Relaxed structures from a DFT study of the aqueous oxidation of the Ge-Si bond of GeH(SiH3)(OH)-SiH3 (a cluster model of SiGe) by HO2⁻; 3 further explicit waters, multistep oxidation

They can include metastable forms and fragments. Learned potentials proposed many of the starting structures.

The products' complex (1 Ge, 15 H, 6 O and 2 Si atoms, charge -1, singlet), relaxed in B3LYP-D4 in a continuum of water:
24
pbc="F F F"
O 2.29 1.297 0.89
Ge 0.947 0.773 1.993
Si -0.898 2.301 1.828
Si -2.275 -0.392 -1.051
O 0.436 -0.878 1.455
O -0.682 -0.59 -0.894
O 0.742 -2.454 -2.089
O 1.054 1.271 -1.578
O 2.348 -2.514 0.23
H 1.933 1.365 -0.031
H 1.62 0.575 3.359
H -2.048 1.786 2.611
H -1.291 2.452 0.406
H -0.488 3.623 2.368
H -2.935 -1.555 -1.724
H -2.96 -0.225 0.268
H -2.629 0.815 -1.861
H 0.564 2.095 -1.717
H 0.199 -3.252 -2.163
H 0.141 -1.766 -1.665
H 0.353 0.588 -1.342
H -0.047 -0.804 0.568
H 1.759 -1.937 0.767
H 1.867 -2.574 -0.626

The reactants' complex (1 Ge, 15 H, 6 O and 2 Si atoms, charge -1, singlet), relaxed in B3LYP-D4 in a continuum of water:
24
pbc="F F F"
O 0.301 -1.908 0.145
Ge 1.091 -0.876 1.445
Si -0.478 0.74 2.281
Si 3.032 0.036 0.376
O -0.393 0.685 -1.778
O 0.076 -0.623 -2.252
O 1.208 2.41 -2.874
O -2.742 0.179 -0.903
O -2.401 -2.102 0.482
H -0.661 -2.054 0.333
H 1.497 -1.853 2.578
H -1.729 0.073 2.724
H -0.802 1.751 1.246
H 0.139 1.425 3.447
H 2.662 1.168 -0.506
H 3.702 -1.017 -0.431
H 3.974 0.521 1.418
H 0.201 -1.119 -1.404
H 0.569 1.734 -2.462
H 0.783 2.685 -3.699
H -1.799 0.413 -1.255
H -2.988 0.918 -0.326
H -2.586 -1.242 0.01
H -2.658 -1.944 1.403

An intermediate (1 Ge, 15 H, 6 O and 2 Si atoms, charge -1, singlet), relaxed in B3LYP-D4 in a continuum of water:
24
pbc="F F F"
O -0.061 -2.148 0.378
Ge 0.932 -0.934 1.384
Si -0.574 0.079 2.962
Si 2.064 0.631 -0.049
O 0.777 0.226 -1.482
O 0.819 -1.146 -1.968
O 1.159 1.683 -3.722
O -1.782 0.861 -1.037
O -2.701 -1.363 0.218
H -1.023 -1.93 0.393
H 1.894 -1.869 2.168
H -1.42 -0.934 3.651
H -1.472 1.048 2.282
H 0.206 0.816 3.993
H 1.483 1.995 -0.263
H 3.152 0.111 -0.931
H 3.001 1.059 1.114
H 0.438 -1.646 -1.195
H 1.007 1.148 -2.898
H 0.305 1.676 -4.179
H -0.82 0.631 -1.192
H -1.76 1.633 -0.453
H -2.448 -0.499 -0.203
H -3.177 -1.127 1.027

An intermediate (1 Ge, 15 H, 6 O and 2 Si atoms, charge -1, singlet), relaxed in B3LYP-D4 in a continuum of water:
24
pbc="F F F"
O 0.219 -1.468 -0.364
Ge 0.938 -1.567 1.469
Si -0.293 0.356 2.421
Si 2.235 2.189 -0.42
O 1.237 0.328 -1.827
O 0.844 1.544 -1.129
O 0.87 -3.678 -1.769
O -1.91 1.715 -0.878
O -2.524 -0.937 -0.5
H -0.757 -1.345 -0.386
H -0.209 -2.577 1.997
H 0.235 1.692 1.993
H -0.127 0.36 3.913
H -1.773 0.462 2.208
H 2.799 1.242 0.564
H 1.739 3.428 0.218
H 3.228 2.485 -1.476
H 0.818 -0.407 -1.22
H 0.11 -3.872 -2.336
H 0.601 -2.869 -1.254
H -0.929 1.692 -0.937
H -2.097 2.222 -0.074
H -2.374 0.035 -0.609
H -2.882 -1.031 0.395

An intermediate (1 Ge, 15 H, 6 O and 2 Si atoms, charge -1, singlet), relaxed in B3LYP-D4 in a continuum of water:
24
pbc="F F F"
O 0.307 -1.93 -0.114
Ge 1.214 -2.029 1.705
Si 0.095 -0.055 2.692
Si 2.433 1.587 -0.41
O 1.197 -0.204 -1.64
O 0.929 1.046 -0.905
O -0.929 -0.113 -3.285
O -1.761 1.285 -0.511
O -2.326 -1.354 -0.125
H -0.677 -1.778 -0.093
H 0.051 -2.995 2.253
H 0.697 1.251 2.278
H 0.272 -0.094 4.181
H -1.376 0.118 2.479
H 3.085 0.605 0.485
H 2.146 2.851 0.309
H 3.295 1.844 -1.588
H 0.713 -1.175 -0.769
H -0.124 -0.158 -2.697
H -1.6 0.311 -2.73
H -0.777 1.26 -0.593
H -1.935 1.793 0.295
H -2.206 -0.381 -0.273
H -2.724 -1.687 -0.944
